Relaxed point defects in MgTiO3 (R-3)

Each is one defect in a periodic cell, named by the atoms that it adds and removes. Nearby atoms may have rearranged, and its site needn't be the most stable one. Unless it was free, the lattice is the bulk crystal's, which may come from another functional.

One interstitial Au atom (AuMg16O48Ti16, charge +1), loosely relaxed in r2SCAN:
81
Lattice="-5.0537 -8.7534 0 -10.1075 0 0 -5.0537 -2.9178 -9.2536" pbc="T T T"
Mg -7.575 -4.348 -9.184
Mg -10.096 -8.768 -8.954
Mg -15.158 -8.742 -8.925
Mg -12.63 -4.335 -8.881
O -14.167 -10.277 -8.056
O -16.996 -8.87 -8.055
O -9.275 -7.137 -8.081
O -9.124 -10.304 -8.039
O -11.93 -8.856 -8.023
O -14.313 -7.111 -8.018
O -11.628 -5.914 -8.02
O -6.678 -5.79 -7.972
O -14.457 -4.466 -7.998
O -9.261 -4.425 -7.972
O -11.785 -2.735 -8.028
O -6.788 -2.877 -7.944
Ti -7.595 -7.337 -7.303
Ti -12.641 -7.308 -7.216
Ti -10.105 -2.868 -7.247
Ti -4.996 -2.921 -7.213
Ti -17.682 -10.221 -6.627
Ti -12.619 -10.162 -6.609
Ti -15.127 -5.867 -6.574
Ti -10.185 -5.858 -6.638
Mg -7.565 -4.358 -6.636
O -8.31 -8.679 -5.857
O -16.128 -7.292 -5.921
O -8.433 -6.05 -5.946
O -15.988 -10.356 -5.835
O -10.965 -10.399 -5.792
O -13.315 -8.644 -5.807
O -11.093 -7.231 -5.803
O -13.455 -6.013 -5.788
O -10.804 -4.299 -5.823
O -5.748 -4.308 -5.818
O -13.62 -2.84 -5.83
O -8.578 -2.804 -5.848
Mg -10.12 -8.784 -4.895
Mg -15.115 -8.728 -4.887
Mg -12.638 -4.373 -4.876
Mg -7.575 -7.486 -4.383
Mg -10.146 -2.815 -4.352
Mg -12.586 -7.287 -4.284
Mg -5.148 -2.976 -4.278
Au -8.035 -4.913 -4.005
O -6.413 -6.053 -3.632
O -6.542 -8.903 -3.458
O -11.987 -3.004 -3.466
O -11.621 -8.82 -3.392
O -14.347 -7.443 -3.358
O -9.415 -7.374 -3.422
O -11.791 -5.671 -3.37
O -4.066 -4.47 -3.405
O -9.209 -1.274 -3.414
O -4.218 -1.29 -3.439
O -6.782 -2.927 -3.105
O -9.567 -4.091 -3.012
Ti -2.532 -1.488 -2.68
Ti -4.97 -5.893 -2.601
Ti -10.122 -5.84 -2.531
Ti -7.574 -1.367 -2.536
Ti -15.155 -8.766 -1.993
Ti -10.08 -8.747 -1.995
Ti -12.631 -4.384 -1.978
Ti -7.564 -4.19 -1.709
O -8.379 -8.878 -1.238
O -10.781 -7.186 -1.179
O -5.738 -7.248 -1.156
O -13.6 -5.754 -1.16
O -3.244 -2.808 -1.229
O -11.083 -1.408 -1.225
O -13.475 -8.902 -1.147
O -8.552 -5.709 -1.145
O -5.876 -4.566 -1.124
O -5.983 -1.296 -1.089
O -11.049 -4.551 -1.036
O -8.291 -2.71 -0.989
Mg -12.615 -7.283 -0.296
Mg -7.583 -7.27 -0.298
Mg -5.019 -2.908 -0.284
Mg -10.149 -2.897 -0.243

One interstitial Au atom (AuMg16O48Ti16, charge +2, atomic moments summing to 1 μB), loosely relaxed in r2SCAN:
81
Lattice="-5.0537 -8.7534 0 -10.1075 0 0 -5.0537 -2.9178 -9.2536" pbc="T T T"
Mg -15.18 -8.741 -8.924
Mg -10.09 -8.74 -8.887
Mg -12.639 -4.37 -8.908
O -14.185 -10.269 -8.074
O -9.117 -10.275 -8.017
O -16.994 -8.834 -8.03
O -11.947 -8.832 -8.009
O -14.352 -7.104 -7.989
O -9.267 -7.112 -7.988
O -11.634 -5.895 -7.982
O -6.693 -5.803 -7.987
O -14.472 -4.453 -8.005
O -9.288 -4.421 -8.017
O -6.79 -2.865 -8.008
O -11.827 -2.729 -8.03
Ti -10.136 -2.845 -7.274
Ti -12.643 -7.286 -7.202
Ti -7.586 -7.341 -7.227
Ti -5.013 -2.881 -7.243
Mg -7.617 -4.326 -6.894
Ti -17.696 -10.211 -6.598
Ti -12.643 -10.124 -6.628
Ti -15.112 -5.875 -6.605
Ti -10.196 -5.845 -6.597
O -8.622 -2.761 -5.929
O -16.008 -10.366 -5.833
O -10.975 -10.391 -5.821
O -13.343 -8.63 -5.797
O -8.282 -8.643 -5.813
O -16.158 -7.186 -5.794
O -11.115 -7.219 -5.785
O -13.471 -6 -5.785
O -8.421 -5.942 -5.832
O -10.803 -4.286 -5.812
O -5.809 -4.299 -5.835
O -13.647 -2.842 -5.818
Mg -10.118 -8.764 -4.898
Mg -15.156 -8.749 -4.886
Mg -12.634 -4.381 -4.889
Au -7.541 -4.461 -4.496
Mg -12.631 -7.306 -4.257
Mg -7.571 -7.33 -4.26
Mg -10.095 -2.926 -4.33
Mg -5.039 -2.923 -4.297
O -6.549 -8.869 -3.456
O -11.948 -3.03 -3.468
O -4.21 -1.274 -3.465
O -11.642 -8.862 -3.384
O -14.443 -7.414 -3.361
O -9.429 -7.339 -3.431
O -11.793 -5.674 -3.38
O -4.105 -4.51 -3.415
O -9.202 -1.33 -3.43
O -9.199 -4.37 -3.195
O -6.733 -3.021 -3.18
O -6.757 -5.979 -2.976
Ti -2.516 -1.474 -2.726
Ti -10.141 -5.883 -2.533
Ti -4.995 -5.88 -2.5
Ti -7.595 -1.445 -2.534
Ti -15.159 -8.763 -1.98
Ti -10.109 -8.777 -2.001
Ti -12.632 -4.379 -1.996
Ti -7.553 -4.414 -1.75
O -8.38 -8.89 -1.281
O -3.266 -2.823 -1.267
O -11.078 -1.445 -1.269
O -13.462 -8.955 -1.171
O -10.81 -7.222 -1.182
O -13.604 -5.748 -1.145
O -11.002 -4.535 -1.125
O -8.252 -2.834 -1.06
O -5.995 -1.344 -1.116
O -5.666 -7.315 -1.035
O -8.612 -5.748 -1.05
O -5.865 -4.562 -1.031
Mg -12.639 -7.307 -0.287
Mg -7.577 -7.309 -0.294
Mg -10.113 -2.91 -0.274
Mg -5.024 -2.906 -0.255
Mg -2.517 -1.46 -0.029

One interstitial Au atom (AuMg38O114Ti38, charge +3), relaxed in r2SCAN:
191
Lattice="7.5806 10.2122 4.6268 12.6344 -1.4589 -4.6268 -5.0537 11.6711 -4.6268" pbc="T T T"
O 8.279 8.667 -8.053
O 8.583 11.57 -8.071
O 5.897 10.392 -8.046
Ti 7.619 10.209 -7.242
Ti 7.544 7.299 -6.641
Ti 5.048 11.565 -6.641
Ti 10.114 11.682 -6.632
O 11.624 5.914 -5.852
O 6.736 11.52 -5.855
O 9.362 4.373 -5.805
O 6.581 5.938 -5.811
O 4.213 7.124 -5.827
O 9.267 7.115 -5.836
O 1.841 8.848 -5.838
O 6.885 8.839 -5.829
O 11.932 8.829 -5.832
O 4.086 10.272 -5.812
O 9.112 10.303 -5.836
O 1.686 11.499 -5.836
O 11.783 11.507 -5.824
O 9.397 13.219 -5.841
O 6.561 14.698 -5.76
O 11.62 14.674 -5.834
O 9.238 15.889 -5.829
O 4.361 13.151 -5.709
Mg 12.711 4.423 -4.991
Mg 7.485 4.41 -4.896
Mg 5.066 8.73 -4.897
Mg 0.011 8.76 -4.932
Mg 10.109 8.778 -4.927
Mg 2.48 13.122 -4.874
Mg 7.578 13.127 -4.91
Mg 12.632 13.142 -4.925
Mg 10.11 17.513 -4.918
Au 10.108 2.917 -4.628
Mg 12.733 1.426 -4.359
Mg -2.535 10.236 -4.358
Mg 5.037 5.854 -4.322
Mg 10.068 5.933 -4.312
Mg 2.52 10.207 -4.325
Mg 7.582 10.21 -4.326
Mg 12.635 10.207 -4.337
Mg 10.113 14.577 -4.331
Mg 12.637 18.941 -4.328
Mg 5.068 14.596 -4.062
O 10.855 1.462 -3.451
O 8.594 -0.077 -3.403
O 13.438 3.097 -3.444
O 6.004 4.306 -3.379
O 10.946 4.295 -3.424
O 8.258 5.715 -3.401
O 13.296 5.732 -3.44
O 3.228 5.76 -3.43
O 0.845 7.467 -3.42
O 5.901 7.457 -3.417
O 10.963 7.483 -3.441
O -1.556 8.694 -3.444
O 3.516 8.668 -3.429
O 8.571 8.651 -3.442
O 13.628 8.674 -3.421
O 0.689 10.118 -3.419
O 5.752 10.12 -3.437
O 10.81 10.128 -3.439
O -1.683 11.842 -3.428
O 3.353 11.825 -3.424
O 8.439 11.836 -3.442
O 13.508 11.831 -3.426
O 0.97 13.042 -3.408
O 6.054 13.024 -3.407
O 11.125 13.045 -3.422
O -1.853 14.513 -3.439
O 3.203 14.506 -3.392
O 8.287 14.508 -3.441
O 13.348 14.5 -3.414
O 5.912 16.243 -3.4
O 10.962 16.212 -3.432
O 16.01 16.2 -3.401
O 8.583 17.43 -3.443
O 13.634 17.415 -3.419
O 10.813 18.89 -3.424
O 8.25 2.969 -3.123
Ti 5.011 2.872 -2.592
Ti 15.159 2.917 -2.628
Ti 2.537 7.312 -2.622
Ti 7.584 7.296 -2.611
Ti 12.631 7.307 -2.621
Ti -2.518 7.402 -2.614
Ti 5.04 11.642 -2.632
Ti -0.015 11.664 -2.615
Ti 10.12 11.666 -2.636
Ti 15.138 11.671 -2.611
Ti 12.631 16.036 -2.622
Ti 2.508 16.076 -2.616
Ti 7.615 16.055 -2.633
Ti 10.083 20.412 -2.624
Ti 9.933 2.931 -2.114
Ti 5.047 -0.018 -2.006
Ti 2.573 4.423 -2.037
Ti 7.424 4.39 -1.973
Ti 12.662 4.378 -2.017
Ti 5.066 8.746 -1.999
Ti 15.167 8.742 -2.007
Ti 0.028 8.767 -2.006
Ti 10.106 8.751 -2.013
Ti 2.495 13.124 -1.995
Ti 7.603 13.103 -2.013
Ti 12.64 13.131 -2.001
Ti -0.01 17.512 -1.992
Ti 5.072 17.537 -1.996
Ti 10.126 17.514 -2.014
O -0.667 4.327 -1.505
O 4.356 1.535 -1.199
O 1.58 2.989 -1.249
O 4.194 4.217 -1.187
O 1.873 5.932 -1.205
O 11.913 5.898 -1.232
O 16.989 5.92 -1.19
O 6.843 5.952 -1.167
O 4.065 7.393 -1.192
O 9.12 7.377 -1.208
O 14.17 7.375 -1.208
O 1.678 8.586 -1.184
O 6.747 8.594 -1.206
O 11.794 8.569 -1.207
O 16.836 8.565 -1.188
O 4.354 10.289 -1.206
O 9.427 10.291 -1.216
O 14.503 10.316 -1.189
O 1.528 11.748 -1.186
O 6.607 11.737 -1.217
O 11.674 11.746 -1.212
O 16.851 11.752 -1.205
O 4.198 12.936 -1.227
O 9.289 12.95 -1.222
O 14.361 12.952 -1.185
O 1.824 14.671 -1.188
O 6.907 14.673 -1.236
O 11.964 14.665 -1.189
O 9.141 16.137 -1.221
O 4.057 16.156 -1.221
O 1.671 17.342 -1.187
O 6.759 17.354 -1.205
O 4.359 19.059 -1.191
O 6.595 20.51 -1.2
O 6.529 3.019 -1.113
O 9.2 4.236 -1.053
Mg 5.042 14.583 -0.567
Mg 2.546 1.441 -0.306
Mg 5.026 5.852 -0.265
Mg 10.109 5.874 -0.253
Mg 17.73 10.114 -0.315
Mg 2.531 10.219 -0.29
Mg 7.598 10.207 -0.303
Mg 12.63 10.193 -0.309
Mg 10.127 14.58 -0.33
Mg 2.528 18.969 -0.303
Mg 7.631 16.057 0.245
Mg 5.038 2.928 0.329
Mg 2.534 7.314 0.307
Mg 7.566 7.301 0.301
Mg 12.633 7.289 0.289
Mg 5.055 11.634 0.252
Mg 10.138 11.656 0.263
Mg 2.533 16.051 0.282
Mg 15.088 11.626 0.362
O 5.964 13.272 1.052
O 3.55 14.48 1.131
O 8.635 14.488 1.111
O 5.75 16.029 1.08
O 5.876 4.558 1.219
O 3.49 5.761 1.21
O 8.558 5.771 1.216
O 5.737 7.216 1.214
O 10.81 7.219 1.205
O 3.371 8.938 1.205
O 8.417 8.914 1.204
O 13.486 8.921 1.182
O 6.044 10.131 1.206
O 11.099 10.114 1.191
O 3.25 11.61 1.231
O 8.321 11.556 1.166
O 13.291 11.575 1.203
O 10.97 13.291 1.185
Ti 5.058 8.757 2.011
Ti 10.098 8.762 1.998
Ti 7.74 13.118 1.972
Ti 5.232 14.579 2.112
Ti 7.58 10.211 2.609
O 6.593 8.856 3.44
O 9.263 10.05 3.415
O 6.906 11.792 3.399

One interstitial Au atom (AuMg38O114Ti38, charge +4, atomic moments summing to 0.9 μB), relaxed in r2SCAN:
191
Lattice="7.5806 10.2122 4.6268 12.6344 -1.4589 -4.6268 -5.0537 11.6711 -4.6268" pbc="T T T"
O 8.278 8.666 -8.052
O 8.586 11.567 -8.068
O 5.896 10.393 -8.043
Ti 7.624 10.207 -7.239
Ti 7.538 7.299 -6.642
Ti 5.043 11.547 -6.641
Ti 10.114 11.679 -6.634
O 11.617 5.917 -5.852
O 6.732 11.525 -5.856
O 9.345 4.363 -5.803
O 6.575 5.939 -5.812
O 4.211 7.121 -5.821
O 9.265 7.114 -5.837
O 1.84 8.849 -5.836
O 6.883 8.84 -5.828
O 11.927 8.83 -5.836
O 4.086 10.267 -5.805
O 9.107 10.306 -5.834
O 1.688 11.497 -5.837
O 11.782 11.503 -5.829
O 9.406 13.22 -5.84
O 6.594 14.698 -5.753
O 11.626 14.674 -5.834
O 9.262 15.903 -5.813
O 4.361 13.163 -5.727
Mg 12.712 4.45 -4.964
Mg 7.467 4.401 -4.92
Mg 5.064 8.724 -4.894
Mg 0.009 8.761 -4.935
Mg 10.105 8.78 -4.932
Mg 2.488 13.118 -4.879
Mg 7.594 13.116 -4.896
Mg 12.626 13.137 -4.931
Mg 10.121 17.523 -4.903
Au 10.107 2.918 -4.627
Mg -2.537 10.24 -4.36
Mg 12.621 10.195 -4.351
Mg 12.747 1.434 -4.333
Mg 5.028 5.849 -4.32
Mg 10.065 5.943 -4.312
Mg 2.519 10.204 -4.32
Mg 7.576 10.213 -4.327
Mg 10.116 14.582 -4.323
Mg 12.638 18.938 -4.322
Mg 5.059 14.594 -4.025
O 10.87 1.473 -3.45
O 8.598 -0.081 -3.402
O 13.451 3.107 -3.42
O 6.028 4.297 -3.399
O 10.959 4.3 -3.437
O 8.26 5.72 -3.402
O 13.308 5.738 -3.425
O 3.214 5.75 -3.423
O 0.839 7.468 -3.417
O 5.897 7.451 -3.415
O 10.96 7.487 -3.44
O -1.558 8.698 -3.449
O 3.513 8.663 -3.424
O 8.568 8.655 -3.447
O 13.625 8.672 -3.423
O 0.687 10.116 -3.418
O 5.75 10.114 -3.433
O 10.802 10.127 -3.437
O -1.683 11.844 -3.432
O 3.357 11.825 -3.426
O 8.435 11.833 -3.433
O 13.48 11.816 -3.441
O 0.973 13.042 -3.419
O 6.053 13.021 -3.404
O 11.116 13.044 -3.42
O -1.843 14.511 -3.445
O 3.197 14.506 -3.396
O 8.288 14.506 -3.435
O 13.336 14.498 -3.413
O 5.913 16.243 -3.401
O 10.96 16.215 -3.424
O 16.01 16.193 -3.398
O 8.583 17.431 -3.435
O 13.635 17.412 -3.42
O 10.815 18.888 -3.418
O 8.363 2.975 -3.292
Ti 5.017 2.876 -2.603
Ti 15.182 2.906 -2.624
Ti 2.529 7.309 -2.619
Ti 7.581 7.318 -2.617
Ti 12.622 7.324 -2.614
Ti -2.516 7.419 -2.612
Ti 5.039 11.637 -2.629
Ti 15.078 11.638 -2.61
Ti -0.015 11.667 -2.622
Ti 10.116 11.662 -2.631
Ti 12.628 16.039 -2.619
Ti 2.504 16.077 -2.621
Ti 7.617 16.054 -2.629
Ti 10.078 20.406 -2.622
Ti 10.034 2.925 -2.073
Ti 5.052 -0.015 -2.007
Ti 2.564 4.419 -2.023
Ti 7.451 4.426 -2.006
Ti 12.718 4.41 -2.017
Ti 5.057 8.742 -1.998
Ti 15.173 8.724 -2.012
Ti 0.03 8.772 -2.007
Ti 10.102 8.755 -2.01
Ti 2.491 13.123 -1.998
Ti 7.603 13.101 -2.005
Ti 12.614 13.141 -2.003
Ti -0.009 17.515 -1.996
Ti 5.069 17.54 -1.998
Ti 10.123 17.51 -2.005
O -0.782 4.319 -1.334
O 4.367 1.544 -1.203
O 1.553 2.997 -1.227
O 6.586 3.003 -1.185
O 4.207 4.211 -1.194
O 1.866 5.928 -1.193
O 6.848 5.928 -1.173
O 11.916 5.898 -1.231
O 16.993 5.921 -1.19
O 4.063 7.387 -1.191
O 9.115 7.376 -1.211
O 14.17 7.375 -1.204
O 1.676 8.582 -1.18
O 6.746 8.579 -1.206
O 11.79 8.568 -1.206
O 16.836 8.56 -1.187
O 4.354 10.284 -1.203
O 9.42 10.29 -1.21
O 14.488 10.309 -1.201
O 1.525 11.747 -1.193
O 6.602 11.74 -1.207
O 11.663 11.746 -1.212
O 16.836 11.747 -1.189
O 4.195 12.935 -1.225
O 14.344 12.941 -1.207
O 9.282 12.952 -1.207
O 1.82 14.672 -1.191
O 6.91 14.672 -1.23
O 11.951 14.665 -1.181
O 9.135 16.136 -1.208
O 4.055 16.157 -1.222
O 1.672 17.344 -1.194
O 6.751 17.352 -1.201
O 4.357 19.063 -1.194
O 6.595 20.515 -1.204
O 9.214 4.227 -1.082
Mg 5.048 14.584 -0.602
Mg 2.553 1.444 -0.307
Mg 5.025 5.846 -0.266
Mg 10.111 5.872 -0.255
Mg 17.73 10.104 -0.314
Mg 2.527 10.22 -0.295
Mg 7.589 10.204 -0.305
Mg 12.618 10.194 -0.309
Mg 10.108 14.581 -0.309
Mg 2.532 18.964 -0.301
Mg 5.053 2.925 0.309
Mg 2.543 7.313 0.309
Mg 7.573 7.303 0.306
Mg 12.634 7.287 0.295
Mg 5.05 11.634 0.255
Mg 15.083 11.598 0.338
Mg 10.136 11.66 0.265
Mg 2.514 16.062 0.27
Mg 7.62 16.06 0.252
O 5.948 13.28 1.083
O 3.515 14.479 1.127
O 5.747 16.015 1.101
O 5.88 4.555 1.207
O 3.498 5.76 1.211
O 8.56 5.767 1.207
O 5.741 7.217 1.21
O 10.807 7.222 1.203
O 3.371 8.939 1.206
O 8.415 8.927 1.206
O 13.485 8.924 1.179
O 6.046 10.131 1.211
O 11.099 10.12 1.192
O 3.245 11.608 1.231
O 8.314 11.578 1.174
O 13.295 11.578 1.193
O 10.954 13.295 1.195
O 8.576 14.503 1.185
Ti 5.06 8.752 2.01
Ti 10.105 8.764 1.998
Ti 7.71 13.081 2.008
Ti 5.128 14.582 2.073
Ti 7.581 10.188 2.617
O 6.593 8.851 3.447
O 9.264 10.055 3.415
O 6.901 11.786 3.403
